Relaxed structures: In0.125Ga0.875As/AlP on GaAs0.3125P0.6875(110)

Each layer is strained to the substrate's lattice, and an alloy is one quasirandom cell.

Bulk In0.125Ga0.875As, strained in its (110) plane (16 As, 14 Ga and 2 In atoms), relaxed in r2SCAN+rVV10:
32
Lattice="7.7824 0 0 0 11.006 0 0 0 8.2617" pbc="T T T"
As 5.836 4.095 1.03
Ga 7.759 5.552 1.049
As 2.029 9.52 1.033
As 5.761 9.5 1.037
Ga 3.909 10.995 1.049
In 7.775 0.035 1.051
As 1.944 4.184 1.135
Ga 3.912 5.548 1.051
As 3.893 1.342 3.098
Ga 1.97 2.799 3.117
Ga 5.814 2.8 3.115
As 3.908 6.855 3.108
As 7.767 6.877 3.098
Ga 1.96 8.253 3.111
Ga 5.825 8.265 3.108
As 0.001 1.436 3.202
As 1.957 4.213 5.064
Ga 3.912 5.563 5.149
Ga 7.757 5.554 5.147
Ga 7.768 11 5.145
As 5.818 4.124 5.166
As 1.946 9.599 5.162
As 5.835 9.577 5.15
Ga 3.904 11.004 5.151
As 7.698 1.353 7.123
As 3.972 1.26 7.234
In 1.971 2.829 7.216
Ga 5.81 2.792 7.212
As 0 6.849 7.228
As 3.89 6.828 7.221
Ga 5.823 8.249 7.212
Ga 1.959 8.254 7.215

Bulk AlP, strained in its (110) plane (AlP), relaxed in r2SCAN+rVV10:
{"group": "Imm2", "cell": {"a": 3.847, "b": 3.891, "c": 5.503}, "sites": [["Al", "2a", 0, 0, 0.2508], ["P", "2b", 0, 0.5, 0.4992]]}

A superlattice of the two layers (32 Al, 32 As, 28 Ga, 4 In and 32 P atoms), relaxed in r2SCAN:
128
Lattice="7.7824 0 0 0 11.006 0 0 0 31.9105" pbc="T T T"
In 0.004 0.082 1.012
Ga 3.887 0.05 1.03
As 1.942 4.108 1.018
Ga 3.891 5.54 1.019
Ga 7.78 5.547 1.029
As 5.752 9.552 1.028
As 5.837 4.105 1.055
As 2.029 9.537 1.054
As 3.891 1.362 3.102
Ga 1.967 2.818 3.081
Ga 5.815 2.817 3.135
As 3.9 6.862 3.08
As 7.772 6.885 3.077
Ga 1.959 8.275 3.13
Ga 5.823 8.285 3.087
As 0 1.446 3.195
As 1.957 4.229 5.036
Ga 3.906 0.005 5.144
Ga 7.766 0.002 5.141
Ga 3.911 5.582 5.134
Ga 7.758 5.57 5.132
As 5.835 9.577 5.145
As 5.818 4.141 5.178
As 1.946 9.61 5.177
As 7.7 1.36 7.126
As 3.973 1.271 7.225
In 1.972 2.843 7.197
Ga 5.812 2.801 7.219
As 3.889 6.838 7.218
As 0.003 6.858 7.22
Ga 1.959 8.265 7.226
Ga 5.825 8.257 7.214
Ga 3.911 -0.001 9.302
In 7.779 0.055 9.331
As 5.838 4.105 9.299
Ga 3.912 5.554 9.311
Ga 7.762 5.559 9.3
As 2.03 9.532 9.305
As 5.766 9.513 9.303
As 1.944 4.188 9.392
As 3.895 1.361 11.343
As 7.77 6.885 11.347
Ga 1.972 2.818 11.392
Ga 5.815 2.818 11.389
As 3.911 6.855 11.378
Ga 1.963 8.261 11.381
Ga 5.826 8.275 11.376
As 0.002 1.456 11.492
Ga 3.907 0.019 13.388
Ga 7.77 0.021 13.444
As 5.828 4.13 13.449
As 1.956 4.214 13.36
Ga 3.914 5.581 13.436
Ga 7.761 5.57 13.394
As 1.947 9.62 13.419
As 5.839 9.598 13.414
As 3.976 1.272 15.468
As 7.696 1.276 15.509
In 1.946 2.816 15.517
Ga 5.835 2.79 15.499
As 0.002 6.865 15.47
As 3.891 6.88 15.493
Ga 1.943 8.309 15.49
Ga 5.841 8.304 15.499
P 5.835 4.121 17.463
Al 3.908 5.498 17.516
Al 7.764 5.497 17.507
P 1.944 9.615 17.469
P 5.837 9.587 17.495
Al 3.904 10.942 17.5
Al 7.769 10.941 17.522
P 1.946 4.21 17.604
P 0 1.368 19.406
P 3.89 1.364 19.395
Al 1.946 2.731 19.434
Al 5.836 2.728 19.387
P 3.898 6.881 19.429
P 7.775 6.88 19.424
Al 1.945 8.231 19.394
Al 5.836 8.233 19.425
P 5.836 4.114 21.317
Al -0.001 5.481 21.337
Al 3.891 5.481 21.338
P 1.945 9.624 21.319
P 5.836 9.634 21.335
Al 0.001 10.994 21.33
Al 3.889 10.995 21.33
P 1.946 4.116 21.353
P 0 1.373 23.25
Al 5.836 2.737 23.249
Al 1.945 8.238 23.248
P 3.89 1.369 23.26
Al 1.946 2.736 23.27
P 3.892 6.872 23.256
P 7.781 6.871 23.259
Al 5.836 8.24 23.254
P 1.946 4.124 25.186
P 5.835 4.121 25.175
Al 3.891 5.491 25.181
Al 7.781 5.49 25.188
P 1.944 9.622 25.174
P 5.837 9.623 25.177
Al 3.891 10.989 25.184
Al 7.782 10.988 25.163
P -0.001 1.362 27.08
P 3.89 1.361 27.117
Al 1.945 2.729 27.097
Al 5.836 2.729 27.097
P 3.891 6.885 27.099
P 7.781 6.874 27.115
Al 1.943 8.243 27.104
Al 5.838 8.243 27.103
P 1.952 4.134 29
P 5.829 4.13 29.009
Al 3.891 5.485 29.008
Al 7.781 5.482 29.039
P 1.944 9.617 29.039
P 5.836 9.618 29.033
Al 3.89 10.98 29.048
Al 7.781 10.982 28.999
P 0 1.459 30.825
Al 1.962 2.745 30.904
Al 5.818 2.744 30.924
P 3.891 6.836 30.942
Al 1.958 8.192 30.938
Al 5.823 8.193 30.927
P 3.889 1.37 30.968
P 7.781 6.864 30.968
